Relaxed structures from a DFT study of these cases:
- an O vacancy with added N near the interface of amorphous SiO2 on amorphous InGaZnO4
- an O vacancy near the interface of amorphous SiO2 on amorphous InGaZnO4

They can include metastable forms and reference structures, such as a clean host or a free molecule. Learned potentials proposed many of the starting structures, and made any amorphous part.

A periodic cell (Ga20In20NO149Si35Zn20, charge +2, net moment 1 μB), relaxed in r2SCAN:
245
Lattice="11 0 0 0 11 0 0 0 26.3236" pbc="T T T"
O 6.89 4.566 0.016
Si 9.338 10.122 0.104
O 7.639 10.003 0.173
O 4.693 10.293 0.252
O 6.711 1.92 0.395
O 9.773 0.576 0.532
Zn 8.839 2.178 0.631
O 4.646 3.792 0.6
Zn 0.471 5.784 0.597
O 1.571 7.469 0.566
Ga 6.298 0.183 0.744
O 2.121 2.521 0.758
O 2.013 10.41 0.84
In 5.461 5.833 0.964
O 9.573 6.016 1.051
O 6.724 7.49 1.186
O 10.03 9.05 1.15
Zn 3.05 3.907 1.943
Ga 0.919 8.791 1.886
In 8.711 7.595 1.969
In 1.863 1.029 2.207
O 1.098 4.76 2.248
O 9.158 3.166 2.263
O 6.104 10.864 2.527
Zn 4.584 9.458 2.574
O 4.362 5.452 2.717
O 2.649 8.503 2.859
Ga 10.752 3.643 2.964
O 10.924 7.55 3.141
O 6.097 2.912 3.217
O 0.721 10.339 3.179
O 3.492 10.972 3.304
O 3.24 2.594 3.41
Zn 7.928 2.489 3.535
O 0.631 2.132 3.602
Zn 3.667 7.048 3.704
Ga 5.604 4.565 3.822
O 8.196 8.569 3.769
In 5.036 1.268 3.936
Zn 0.826 5.982 3.869
Zn 7.384 10.307 3.93
O 7.082 5.673 3.993
O 5.137 8.3 4.136
Ga 2.25 9.879 4.182
O 8.599 0.816 4.299
O 10.357 4.606 4.574
In 10.677 0.583 4.736
Zn 6.797 7.449 4.812
O 2.439 6.172 4.936
In 9.981 8.194 4.906
Ga 2.49 2.253 5.064
O 6.099 10.967 5.319
O 1.842 0.563 5.459
O 4.845 4.668 5.503
In 8.403 5.016 5.503
O 7.339 3.178 5.683
O 2.754 9.005 5.716
O 4.26 1.994 5.85
O 10.859 9.782 5.84
Zn 4.972 9.303 5.89
O 8.624 7.04 6.067
O 0.221 6.964 6.211
O 10.138 1.889 6.347
O 1.898 3.555 6.316
Zn 10.889 3.691 6.309
Ga 3.188 4.986 6.256
In 7.912 1.219 6.384
Ga 1.94 7.524 6.494
Ga 5.686 3.528 6.762
O 6.171 7.896 6.806
O 8.352 10.293 7.04
In 2.055 10.468 7.281
Ga 4.566 0.957 7.38
O 9.466 4.754 7.413
O 3.024 6.358 7.451
Ga 10.079 6.6 7.643
Ga 7.584 8.741 7.629
O 4.316 10.161 7.578
O 6.141 1.816 7.701
Zn 10.137 9.796 7.68
O 6.661 4.89 7.751
O 4.058 3.894 7.909
O 1.613 8.59 8.183
O 2.913 1.24 8.289
Zn 10.446 1.664 8.292
Zn 5.689 6.577 8.271
Ga 2.438 3.024 8.401
O 0.39 0.006 8.506
O 8.512 2.087 8.517
O 9.22 8.088 8.465
Ga 8.059 3.963 8.646
O 0.614 3.212 8.828
O 0.371 6.127 8.971
O 6.941 9.283 9.309
In 2.386 6.943 9.396
O 4.465 7.606 9.425
Ga 6.915 1.441 9.542
In 4.881 9.598 9.69
Zn 4.881 3.991 9.793
Ga 10.914 4.599 9.865
O 5.304 0.623 10.023
O 6.694 3.293 9.992
Zn 0.986 9.582 9.956
O 9.051 4.549 10.165
O 3.125 3.028 10.253
O 6.53 6.319 10.435
O 3.692 5.524 10.539
In 8.482 8.854 10.588
O 2.901 10.035 10.623
In 3.13 1.051 10.707
O 10.21 9.963 10.683
O 8.259 0.997 11.091
O 1.469 7.952 11.078
Ga 8.002 5.688 11.289
Ga 4.93 6.739 11.265
Ga 10.233 0.597 11.522
O 0.718 4.899 11.498
O 1.027 1.131 11.643
Zn 2.614 4.314 11.572
O 9.117 7.098 11.638
In 7.715 2.846 11.961
O 4.771 8.482 11.958
O 5.629 2.582 12.332
In 0.211 6.875 12.334
O 9.953 2.622 12.364
O 7.516 9.303 12.454
In 2.745 8.958 12.626
O 3.522 1.028 12.826
O 7.502 4.728 12.756
Zn 7.826 0.162 13.067
O 4.611 5.838 13.108
O 9.848 10.983 13.292
O 5.883 0.094 13.393
Si 5.006 1.486 13.4
O 2.188 7.026 13.442
Ga 5.757 9.181 13.413
Zn 0.646 4.153 13.473
O 2.525 4.386 13.524
Zn 8.467 7.899 13.501
N 10.454 2.625 13.61
O 10.347 8.33 13.632
In 1.622 1.218 13.701
O 10.331 5.522 13.752
O 1.268 10.101 13.75
Si 3.184 5.853 13.944
O 7.894 1.996 14.024
In 5.765 4.155 14.017
Si 10.694 9.822 14.1
O 6.689 7.842 14.388
O 4.076 9.244 14.421
O 4.912 2.386 14.72
Si 9.156 2.482 14.887
Si 9.696 5.444 15.242
O 9.013 3.985 15.45
O 8.615 6.641 15.429
O 6.31 5.353 15.513
O 3.424 5.889 15.532
O 1.822 1.929 15.569
Si 6.962 6.779 15.617
O 10.209 9.978 15.634
O 9.687 1.504 16.037
Si 4.033 9.745 15.995
O 10.963 5.572 16.207
O 5.345 10.659 16.195
O 2.689 10.584 16.301
O 7.822 10.797 16.599
Si 9.417 10.997 16.62
Si 2.337 1.089 16.86
O 4.433 3.9 16.919
Si 3.578 5.248 17.024
O 6.587 7.469 17.019
O 4.167 8.546 17.058
Si 6.406 0.26 17.249
O 6.229 1.87 17.323
O 2.091 4.952 17.608
O 3.638 1.597 17.681
Si 0.555 5.46 17.698
Si 4.87 2.633 17.804
Si 5.209 7.604 17.873
O 1.175 1.079 17.976
O 4.404 6.216 18.02
O 9.956 10.764 18.109
O 0.502 6.953 18.315
O 10.615 4.462 18.546
O 6.227 10.684 18.754
Si 10.959 0.718 18.956
O 10.068 2.014 19.333
O 5.166 3.124 19.324
O 5.691 8.185 19.305
O 2.51 8.036 19.666
Si 10.346 3.515 19.831
Si 1.039 7.359 19.775
Si 5.726 9.697 19.93
O 0.493 -0.001 20.287
O 4.187 9.956 20.376
O 3.083 4.171 20.474
O 0.049 8.416 20.489
Si 4.656 3.89 20.64
O 9.104 4.075 20.727
O 1.145 6.016 20.66
O 0.66 3.457 20.76
O 5.324 5.357 20.868
Si 3.244 8.766 20.924
Si 1.706 4.597 21.169
Si 0.563 9.74 21.288
O 6.589 9.848 21.284
O 4.034 7.618 21.761
O 2.078 9.458 21.806
O 4.931 3.007 21.967
Si 5.026 6.384 22.086
Si 8.796 3.964 22.311
O 6.468 6.982 22.476
O 7.496 3.051 22.565
O 10.676 10.007 22.587
O 1.88 4.722 22.763
Si 6.628 10.395 22.83
O 5.967 0.866 22.942
O 8.887 8.087 22.871
Si 6.047 2.466 23
O 10.125 3.413 23.046
O 8.546 5.43 23.027
Si 7.866 6.902 23.237
O 8.203 10.628 23.161
O 4.376 5.519 23.328
Si 9.377 9.558 23.395
Si 2.935 5.034 23.93
O 5.962 9.399 23.902
O 5.721 2.958 24.519
Si 10.562 3.435 24.607
O 0.722 2.335 24.847
O 2.972 3.662 24.816
O 2.418 6.312 24.799
O 7.612 6.943 24.856
O 9.737 9.537 24.969
O 2.848 9.069 25.134
O 2.982 0.902 25.202
O 10.913 4.927 25.2
O 9.13 3.188 25.374
Si 2.228 2.353 25.457
In 8.725 5.292 25.668
In 6.234 8.448 25.664
Si 2.782 7.557 25.765
Si 3.122 10.453 25.964
Si 5.935 3.245 26.091
O 4.341 7.305 26.263

A periodic cell (Ga20In20NO149Si35Zn20, charge +3), relaxed in r2SCAN:
245
Lattice="11 0 0 0 11 0 0 0 26.3236" pbc="T T T"
O 6.838 4.561 0.047
Si 9.287 10.152 0.087
O 7.586 10.021 0.168
O 6.635 1.919 0.386
O 4.567 10.316 0.358
O 9.72 0.598 0.546
Zn 8.761 2.191 0.65
O 4.566 3.811 0.561
Zn 0.423 5.793 0.604
O 1.514 7.476 0.552
O 2.004 2.575 0.722
Ga 6.234 0.186 0.756
O 1.863 10.434 0.806
In 5.398 5.84 0.949
O 9.533 6.004 1.096
O 9.965 9.055 1.118
O 6.724 7.456 1.163
Ga 0.801 8.837 1.849
Zn 2.937 3.959 1.9
In 8.686 7.603 2.011
In 1.686 1.081 2.156
O 9.063 3.147 2.299
O 0.991 4.808 2.295
Zn 4.41 9.537 2.44
O 6.022 10.935 2.55
O 4.25 5.487 2.674
O 2.434 8.553 2.854
Ga 10.623 3.717 3.005
O 3.336 0.02 3.215
O 5.988 2.984 3.172
O 10.74 7.602 3.162
O 0.566 10.424 3.164
O 3.104 2.633 3.33
Zn 7.808 2.563 3.602
Zn 3.473 7.077 3.594
O 0.534 2.208 3.66
In 4.867 1.351 3.805
Ga 5.49 4.62 3.797
O 8.061 8.627 3.791
Zn 0.652 6.049 3.932
O 4.953 8.343 3.945
O 6.991 5.712 3.983
Zn 7.204 10.363 4.013
Ga 2.11 9.957 4.164
O 8.449 0.84 4.355
O 10.185 4.667 4.614
Zn 6.583 7.504 4.603
In 10.561 0.624 4.736
O 2.329 6.216 4.917
In 9.852 8.296 4.939
Ga 2.317 2.313 4.977
O 5.729 0.008 5.345
O 1.78 0.593 5.442
O 4.753 4.763 5.483
O 7.247 3.196 5.638
In 8.21 5.108 5.597
O 4.152 2.137 5.739
O 2.65 9.049 5.677
Zn 4.753 9.217 5.783
O 10.799 9.847 5.867
Ga 3.063 5.002 6.198
O 0.161 7.026 6.157
O 8.543 7.144 6.186
O 1.78 3.604 6.251
Zn 10.774 3.729 6.319
In 7.904 1.279 6.428
O 10.054 1.907 6.384
Ga 1.888 7.562 6.494
O 6.026 7.876 6.59
Ga 5.534 3.526 6.698
O 8.219 10.237 6.888
Ga 4.581 0.795 6.96
In 1.961 10.501 7.3
O 9.363 4.799 7.436
O 3.11 6.425 7.39
Ga 7.541 8.589 7.456
O 4.239 10.093 7.546
O 5.999 1.802 7.584
O 6.56 4.919 7.644
Ga 10.059 6.643 7.614
Zn 9.992 9.868 7.689
O 3.951 3.941 7.892
Zn 5.273 6.561 7.873
O 2.956 1.213 8.188
O 1.617 8.57 8.185
Zn 10.36 1.675 8.341
Ga 2.405 2.955 8.383
O 0.292 0.004 8.543
O 8.364 2.099 8.519
O 9.227 8.115 8.452
Ga 7.948 4.052 8.649
O 0.568 3.187 8.761
O 0.406 6.084 8.817
O 6.904 9.159 9.148
Ga 6.657 1.563 9.35
In 2.377 6.857 9.425
O 4.469 7.512 9.413
In 4.886 9.543 9.575
Zn 4.75 4.033 9.798
Ga 10.896 4.605 9.78
O 6.582 3.356 9.933
Zn 0.969 9.426 9.935
O 5.356 0.548 10.1
O 9.029 4.482 10.179
O 3.065 2.988 10.265
In 8.417 8.683 10.473
In 3.177 0.994 10.638
O 6.694 6.442 10.593
O 2.941 9.978 10.581
O 3.675 5.48 10.655
O 10.205 9.757 10.684
O 1.529 7.879 11.111
O 8.644 1.09 11.235
Ga 5.002 6.712 11.214
O 0.771 4.957 11.317
Ga 8.111 5.684 11.396
Ga 10.374 0.373 11.473
O 1.071 1.074 11.578
O 9.256 7.076 11.625
Zn 2.475 4.207 11.675
In 7.815 2.838 11.859
O 4.845 8.437 11.964
O 5.769 2.523 12.309
In 0.335 6.71 12.418
O 7.6 9.303 12.383
O 10.361 2.949 12.639
In 2.835 8.922 12.587
O 3.597 1.037 12.796
O 7.605 4.632 12.785
Zn 7.95 0.146 12.992
O 4.699 5.766 13.127
O 10.027 10.973 13.336
O 5.987 0.064 13.393
Si 5.107 1.452 13.367
Zn 8.643 7.938 13.404
Ga 5.893 9.132 13.383
O 2.31 7.031 13.481
In 1.692 1.216 13.635
N 10.676 2.471 13.708
O 2.497 4.393 13.675
O 10.278 5.498 13.71
O 10.507 8.304 13.651
O 1.424 10.102 13.797
Si 3.285 5.836 13.936
O 8.046 1.944 13.974
In 5.888 4.133 14.003
Si 10.849 9.784 14.138
O 6.964 7.827 14.397
O 4.228 9.212 14.429
O 4.982 2.376 14.682
Si 9.236 2.396 14.925
Si 9.783 5.354 15.191
Zn 1.725 3.94 15.412
O 9.111 3.894 15.465
O 6.415 5.371 15.49
O 1.981 2.048 15.614
O 3.502 5.846 15.555
O 8.79 6.521 15.716
Si 7.144 6.76 15.656
O 10.339 9.918 15.67
Si 4.16 9.765 15.97
O 9.789 1.429 16.072
O 0.21 5.245 16.086
O 2.831 10.68 16.223
O 5.467 10.671 16.22
O 7.936 10.735 16.685
Si 9.531 10.916 16.656
Si 2.488 1.117 16.905
O 4.614 3.905 16.939
Si 3.759 5.246 17.042
O 6.632 7.484 17.006
O 4.218 8.591 17.075
Si 6.52 0.241 17.293
O 6.375 1.861 17.351
O 2.208 4.778 17.473
O 3.769 1.636 17.725
Si 0.668 5.369 17.668
Si 5.035 2.636 17.847
Si 5.276 7.649 17.872
O 1.286 1.087 17.964
O 4.453 6.257 18.057
O 10.108 10.698 18.131
O 0.655 6.894 18.163
O 10.707 4.423 18.524
O 6.27 10.708 18.801
Si 0.074 0.697 18.957
O 10.161 1.986 19.297
O 5.749 8.206 19.312
O 5.284 3.144 19.36
O 2.56 8.035 19.601
Si 1.093 7.357 19.667
Si 10.397 3.482 19.826
Si 5.749 9.708 19.96
O 0.081 8.415 20.348
O 0.615 10.999 20.289
O 3.124 4.189 20.398
O 4.196 9.946 20.376
O 1.166 5.996 20.525
Si 4.689 3.895 20.653
O 9.126 4.025 20.672
O 0.705 3.453 20.761
O 5.368 5.347 20.91
Si 3.261 8.738 20.899
Si 1.751 4.614 21.117
Si 0.581 9.697 21.243
O 6.583 9.848 21.324
O 4.029 7.582 21.732
O 2.071 9.368 21.791
O 4.878 2.998 21.98
Si 5.041 6.384 22.112
Si 8.771 3.968 22.258
O 7.454 3.078 22.509
O 6.452 7.038 22.503
O 10.66 9.969 22.515
O 1.92 4.808 22.697
O 8.534 5.454 22.901
O 8.879 8.105 22.869
Si 6.626 10.417 22.861
O 5.957 0.883 22.955
Si 6.024 2.482 22.998
O 10.078 3.418 23.03
Si 7.875 6.901 23.213
O 8.206 10.656 23.152
O 4.394 5.532 23.361
Si 9.372 9.576 23.374
Si 2.93 5.057 23.919
O 5.957 9.443 23.954
O 5.705 2.992 24.507
Si 10.497 3.436 24.597
O 0.661 2.332 24.802
O 2.913 3.663 24.766
O 2.401 6.321 24.796
O 7.632 6.908 24.835
O 9.724 9.59 24.952
O 2.795 9.088 25.138
O 2.927 0.92 25.214
O 10.857 4.923 25.203
Si 2.158 2.372 25.427
O 9.07 3.183 25.372
In 8.682 5.279 25.726
In 6.259 8.41 25.655
Si 2.738 7.572 25.766
Si 3.024 10.471 25.98
Si 5.874 3.254 26.089
O 4.302 7.342 26.274

A periodic cell (Ga20In20NO149Si35Zn20, charge -1), relaxed in r2SCAN:
245
Lattice="11 0 0 0 11 0 0 0 26.3236" pbc="T T T"
O 4.774 10.31 0.032
Si 9.324 10.074 0.116
O 7.633 9.976 0.169
O 9.775 0.551 0.417
O 6.746 1.899 0.384
O 4.658 3.752 0.548
O 1.54 7.483 0.507
Zn 8.859 2.152 0.627
Zn 0.457 5.777 0.628
Ga 6.297 0.17 0.725
O 2.171 2.534 0.719
O 2.116 10.476 0.784
In 5.412 5.801 0.925
O 9.55 6.026 1.002
O 6.668 7.461 1.141
O 9.997 9.035 1.19
In 8.648 7.559 1.945
Ga 0.905 8.69 1.935
Zn 2.982 3.896 2
In 1.891 1.014 2.187
O 9.042 3.213 2.211
O 1.053 4.732 2.228
O 6.079 10.797 2.478
O 4.303 5.392 2.659
Zn 4.64 9.386 2.689
O 2.69 8.455 2.803
Ga 10.686 3.602 2.899
O 6.015 2.843 3.148
O 10.927 7.455 3.096
O 0.731 10.239 3.136
O 0.444 1.996 3.334
O 3.517 10.932 3.271
O 3.135 2.53 3.43
Zn 7.87 2.475 3.537
Zn 3.655 6.993 3.707
O 8.177 8.573 3.69
Ga 5.572 4.512 3.768
O 7.033 5.631 3.888
Zn 7.39 10.3 3.905
In 5.024 1.216 3.988
Zn 0.75 5.897 4.009
Ga 2.262 9.861 4.135
O 5.15 8.187 4.169
O 8.572 0.808 4.289
O 10.351 4.489 4.532
In 10.663 0.599 4.707
In 9.973 8.21 4.818
O 2.446 6.132 4.923
Zn 6.835 7.412 4.852
Ga 2.551 2.221 5.17
O 6.083 10.86 5.242
O 1.792 0.544 5.384
O 4.783 4.576 5.427
In 8.404 4.941 5.383
O 7.327 3.132 5.554
O 2.76 9.002 5.642
O 8.608 6.96 5.831
O 10.679 9.819 5.817
O 4.265 1.925 5.898
Zn 4.962 9.322 5.911
O 0.241 6.944 6.038
O 1.853 3.594 6.204
Ga 3.172 4.954 6.278
In 8.011 1.254 6.43
O 10.163 1.804 6.389
Zn 10.872 3.602 6.441
Ga 1.975 7.509 6.442
Ga 5.646 3.485 6.707
O 6.176 7.95 6.843
O 9.441 4.77 7.286
In 1.963 10.473 7.268
O 3.221 6.43 7.389
O 8.194 10.414 7.375
Ga 10.047 6.608 7.469
Ga 4.482 0.986 7.631
O 6.147 1.813 7.571
O 6.555 4.912 7.612
O 4.217 10.163 7.557
Zn 10.065 9.767 7.712
Ga 7.509 8.759 7.842
O 3.986 3.908 7.901
Zn 5.269 6.617 8.027
O 1.568 8.554 7.992
O 2.716 1.299 8.165
O 9.204 8.061 8.25
O 8.489 2.224 8.457
Ga 2.405 3.053 8.54
O 0.316 10.947 8.53
Zn 10.37 1.627 8.59
Ga 7.935 4.057 8.592
O 0.552 3.285 8.707
O 0.407 6.14 8.723
Ga 6.775 1.509 9.393
In 2.208 7.142 9.416
O 4.343 7.657 9.462
O 6.827 9.078 9.543
O 4.989 0.769 9.619
Ga 10.75 4.698 9.641
In 4.787 9.637 9.677
Zn 4.88 4.235 9.847
O 6.624 3.318 9.907
O 8.913 4.972 9.884
O 3.165 3.118 10.303
Zn 0.904 10.156 10.351
O 6.153 5.936 10.498
O 3.335 5.698 10.585
O 3.026 10.084 10.795
O 7.49 0.704 10.87
In 3.202 1.146 10.941
In 8.254 9.679 10.908
O 10.09 10.462 10.945
O 1.275 8.173 11.087
O 1.163 1.045 11.209
Ga 7.85 5.808 11.216
O 9.707 2.562 11.264
O 0.512 5.018 11.29
Ga 4.721 6.756 11.29
Zn 2.352 4.365 11.552
O 8.875 7.271 11.657
In 7.705 2.639 11.809
Ga 10.543 1.03 12.071
O 4.729 8.436 12.1
In 0.077 6.955 12.29
O 5.636 2.529 12.354
Zn 10.552 3.849 12.551
O 7.604 4.614 12.612
In 2.672 8.948 12.71
O 7.439 9.446 12.825
O 3.43 1.263 13.077
O 4.546 5.73 13.094
O 2.173 6.909 13.385
Si 4.996 1.567 13.53
O 2.43 4.244 13.492
Zn 8.438 7.882 13.512
O 9.765 10.882 13.505
O 5.774 0.141 13.612
O 10.273 5.497 13.601
Ga 5.699 9.138 13.555
Zn 7.781 0.167 13.721
N 10.932 2.321 13.691
O 1.282 10.075 13.749
O 10.325 8.28 13.755
In 5.916 4.225 13.871
Si 3.108 5.693 13.918
O 8.206 2.037 13.955
In 1.94 2.243 14.213
Si 10.765 9.781 14.183
O 6.666 7.701 14.447
O 4.063 9.207 14.562
Si 9.599 2.385 14.778
O 4.996 2.555 14.788
Si 9.818 5.382 15.142
O 9.324 3.872 15.402
O 3.41 5.685 15.516
O 8.659 6.489 15.465
O 6.331 5.234 15.561
Si 7.024 6.646 15.649
O 10.398 9.884 15.783
O 9.843 1.454 16.092
O 0.086 5.67 16.104
Si 4.084 9.732 16.107
O 2.107 2.146 16.197
O 5.423 10.626 16.274
O 2.792 10.6 16.524
O 7.933 10.781 16.483
Si 9.555 10.963 16.631
Si 3.602 5.141 17.036
O 4.409 3.763 17.106
O 6.675 7.349 17.067
O 4.267 8.518 17.147
Si 6.553 0.212 17.245
Si 2.517 1.04 17.257
O 6.355 1.814 17.394
Si 0.593 5.53 17.614
O 2.108 4.968 17.663
Si 5.291 7.513 17.89
Si 5.016 2.556 17.961
O 4.449 6.146 17.993
O 3.861 1.428 18.099
O 9.953 10.785 18.183
O 0.577 7.023 18.261
O 1.347 0.874 18.363
O 10.593 4.585 18.483
O 6.492 10.56 18.732
Si 10.927 0.714 19.08
O 10.105 2.098 19.264
O 5.778 8.091 19.338
O 5.437 3.134 19.426
O 2.617 8.142 19.585
Si 10.364 3.605 19.745
Si 1.177 7.404 19.697
Si 5.897 9.622 19.898
O 4.37 9.985 20.326
O 3.156 4.002 20.415
O 0.184 0.047 20.525
O 1.391 6.049 20.543
O 0.186 8.406 20.492
O 0.681 3.543 20.67
Si 4.739 3.87 20.664
O 9.14 4.13 20.694
Si 3.344 8.858 20.85
O 5.27 5.39 20.867
Si 1.815 4.592 21.068
Si 0.606 9.731 21.343
O 6.754 9.784 21.252
O 4.052 7.688 21.743
O 2.191 9.629 21.681
O 4.99 3.024 22.02
Si 5.023 6.436 22.073
Si 8.846 3.971 22.277
O 6.491 6.984 22.418
O 7.571 3.023 22.52
O 1.961 4.737 22.665
O 8.914 8.032 22.848
O 10.865 9.771 22.758
Si 6.783 10.366 22.782
O 6.101 0.834 22.866
Si 6.135 2.433 22.989
O 10.18 3.436 23.013
O 8.539 5.409 23.019
O 8.367 10.601 23.1
Si 7.859 6.883 23.228
O 4.397 5.59 23.335
Si 9.454 9.459 23.43
O 6.117 9.367 23.84
Si 2.941 5.082 23.887
O 5.801 2.898 24.505
Si 10.588 3.442 24.588
O 2.372 6.37 24.704
O 0.764 2.358 24.811
O 2.985 3.719 24.775
O 7.582 6.921 24.833
O 9.703 9.397 25.013
O 3.026 0.949 25.11
O 2.843 9.098 25.075
O 10.923 4.933 25.184
O 9.158 3.164 25.341
Si 2.272 2.389 25.428
In 8.72 5.269 25.641
Si 2.751 7.588 25.711
In 6.196 8.462 25.652
Si 3.17 10.496 25.885
Si 5.966 3.217 26.083
O 4.306 7.288 26.195
O 6.894 4.555 26.311

A periodic cell (Ga20In20NO149Si35Zn20, charge +3), relaxed in r2SCAN:
245
Lattice="11 0 0 0 11 0 0 0 26.3236" pbc="T T T"
O 6.833 4.561 0.022
Si 9.285 10.153 0.078
O 7.584 10.02 0.161
O 6.636 1.921 0.389
O 4.567 10.318 0.357
O 9.716 0.597 0.545
O 4.567 3.808 0.559
Zn 0.42 5.793 0.596
O 1.511 7.48 0.551
Zn 8.759 2.192 0.654
O 2.008 2.578 0.718
Ga 6.236 0.186 0.752
O 1.862 10.437 0.8
In 5.399 5.837 0.936
O 9.528 5.999 1.087
O 9.962 9.054 1.109
O 6.721 7.456 1.164
Ga 0.8 8.844 1.841
Zn 2.939 3.96 1.897
In 8.686 7.601 2.003
In 1.687 1.086 2.15
O 9.062 3.141 2.306
O 0.989 4.81 2.291
Zn 4.408 9.538 2.432
O 6.026 10.931 2.547
O 4.257 5.487 2.668
O 2.429 8.556 2.852
Ga 10.618 3.725 3.004
O 3.337 0.023 3.206
O 5.991 2.983 3.166
O 10.735 7.603 3.154
O 0.57 10.431 3.154
O 3.108 2.636 3.331
Zn 7.81 2.567 3.615
Zn 3.469 7.075 3.578
O 0.537 2.216 3.658
In 4.869 1.35 3.795
Ga 5.492 4.618 3.792
O 8.057 8.612 3.799
Zn 0.653 6.051 3.923
O 4.946 8.341 3.937
O 6.994 5.707 4.002
Zn 7.205 10.356 4.007
Ga 2.112 9.962 4.159
O 8.451 0.829 4.357
O 10.175 4.679 4.611
Zn 6.567 7.499 4.591
In 10.565 0.629 4.721
O 2.331 6.215 4.905
In 9.852 8.285 4.934
Ga 2.324 2.313 4.978
O 5.721 10.994 5.337
O 1.786 0.593 5.44
O 4.75 4.751 5.475
O 7.254 3.179 5.627
In 8.187 5.11 5.635
O 4.162 2.131 5.738
O 2.658 9.057 5.673
Zn 4.76 9.198 5.784
O 10.794 9.849 5.838
O 0.172 7.03 6.149
Ga 3.063 5.002 6.191
O 8.563 7.152 6.239
O 1.784 3.602 6.253
Zn 10.777 3.733 6.293
In 7.922 1.275 6.428
O 10.068 1.908 6.381
Ga 1.9 7.564 6.48
O 6.041 7.865 6.59
Ga 5.527 3.51 6.687
Ga 4.607 0.77 6.939
O 8.215 10.241 6.929
In 1.99 10.504 7.301
O 9.382 4.792 7.442
O 3.116 6.425 7.376
Ga 7.572 8.565 7.463
O 6.011 1.787 7.572
O 6.587 4.91 7.598
Ga 10.08 6.652 7.614
O 4.264 10.075 7.553
Zn 10.022 9.885 7.658
O 3.969 3.942 7.9
Zn 5.297 6.553 7.889
O 2.994 1.202 8.188
O 1.627 8.571 8.177
Zn 10.375 1.676 8.34
Ga 2.436 2.939 8.402
O 0.318 0.009 8.534
O 8.378 2.085 8.515
O 9.307 8.155 8.468
Ga 7.946 4.035 8.638
O 0.599 3.161 8.807
O 0.419 6.063 8.803
O 6.935 9.046 9.179
Ga 6.661 1.556 9.334
In 2.368 6.849 9.407
O 4.454 7.495 9.413
In 4.918 9.503 9.572
Zn 4.774 4.076 9.81
Ga 10.883 4.599 9.768
O 6.584 3.332 9.906
Zn 1.012 9.441 9.928
O 5.407 0.497 10.101
O 9.02 4.464 10.171
O 3.104 2.962 10.277
O 6.547 6.175 10.509
In 8.544 8.806 10.465
O 3.598 5.471 10.64
O 2.949 9.978 10.59
In 3.277 0.982 10.666
O 10.327 9.831 10.778
O 1.511 7.856 11.102
O 8.739 1.088 11.249
Ga 4.954 6.664 11.228
O 0.694 4.945 11.341
Ga 8.059 5.692 11.34
Ga 10.474 0.445 11.605
Zn 2.407 4.172 11.643
O 9.207 7.08 11.58
O 1.18 1.131 11.816
In 7.897 2.838 11.831
O 4.871 8.414 11.948
O 5.863 2.471 12.28
O 7.63 9.315 12.341
In 0.296 6.7 12.431
In 2.844 8.839 12.56
O 3.768 0.916 12.792
O 10.642 2.923 12.794
O 7.65 4.63 12.765
Zn 8.043 0.145 13.014
O 4.684 5.74 13.104
Si 5.242 1.427 13.373
Zn 8.614 7.919 13.373
Ga 5.913 9.145 13.361
O 10.06 10.978 13.408
O 6.121 0.048 13.481
O 2.288 6.975 13.46
O 2.502 4.346 13.613
O 10.464 8.285 13.67
In 1.977 0.997 13.78
O 10.191 5.541 13.78
O 1.433 9.974 13.812
O 8.096 2.006 13.948
Si 3.268 5.778 13.928
N 10.684 2.954 14.009
In 5.929 4.145 13.977
Si 10.841 9.753 14.171
O 6.945 7.846 14.363
O 4.231 9.228 14.397
O 5.046 2.379 14.655
Si 9.182 2.505 14.989
Zn 1.274 3.856 15.031
Si 9.695 5.414 15.275
O 6.399 5.408 15.46
O 3.478 5.825 15.532
O 1.966 2.056 15.575
O 8.959 3.979 15.591
Si 7.092 6.81 15.654
O 10.36 9.935 15.707
O 8.738 6.611 15.783
Si 4.143 9.77 15.942
O 9.756 1.477 16.08
O 0.153 5.258 16.106
O 2.83 10.744 16.115
O 5.451 10.654 16.233
O 7.925 10.75 16.665
Si 9.519 10.949 16.655
Si 2.473 1.148 16.886
O 4.603 3.905 16.931
Si 3.694 5.217 17.019
O 6.529 7.557 16.962
O 4.112 8.615 17.065
Si 6.51 0.237 17.294
O 6.355 1.856 17.349
O 2.187 4.792 17.538
O 3.752 1.636 17.716
Si 0.666 5.364 17.675
Si 5.02 2.644 17.841
Si 5.179 7.662 17.85
O 1.264 1.08 17.929
O 4.402 6.254 18.015
O 10.072 10.731 18.139
O 0.628 6.899 18.163
O 10.679 4.441 18.535
O 6.269 10.701 18.802
Si 0.064 0.71 18.954
O 10.164 2.001 19.307
O 5.673 8.21 19.289
O 5.265 3.14 19.358
O 2.546 8.048 19.598
Si 1.079 7.365 19.657
Si 10.386 3.5 19.833
Si 5.722 9.703 19.953
O 0.626 0.004 20.273
O 0.067 8.427 20.338
O 3.113 4.195 20.41
O 4.176 9.964 20.384
O 1.159 6.015 20.534
Si 4.678 3.9 20.65
O 9.109 4.029 20.683
O 0.692 3.472 20.77
O 5.361 5.352 20.902
Si 3.246 8.745 20.899
Si 1.741 4.631 21.12
Si 0.571 9.705 21.233
O 6.564 9.82 21.316
O 4.024 7.59 21.728
O 2.054 9.367 21.795
O 4.873 3.005 21.978
Si 5.034 6.39 22.104
Si 8.762 3.962 22.267
O 7.448 3.069 22.521
O 6.449 7.036 22.498
O 10.64 9.986 22.496
O 1.908 4.821 22.702
Si 6.606 10.404 22.848
O 5.94 0.873 22.926
O 8.525 5.446 22.925
O 8.88 8.099 22.865
Si 6.013 2.471 22.991
O 10.072 3.411 23.034
O 8.185 10.645 23.144
Si 7.869 6.902 23.213
O 4.389 5.538 23.357
Si 9.362 9.578 23.363
Si 2.927 5.061 23.916
O 5.936 9.441 23.951
O 5.69 2.964 24.506
Si 10.498 3.433 24.597
O 0.664 2.331 24.801
O 2.915 3.667 24.763
O 2.402 6.321 24.802
O 7.627 6.919 24.836
O 9.721 9.598 24.94
O 2.795 9.089 25.136
O 2.931 0.923 25.212
O 10.859 4.923 25.197
Si 2.162 2.375 25.423
O 9.074 3.182 25.378
In 8.681 5.28 25.71
In 6.253 8.413 25.652
Si 2.736 7.576 25.766
Si 3.025 10.473 25.975
Si 5.871 3.248 26.082
O 4.299 7.347 26.279
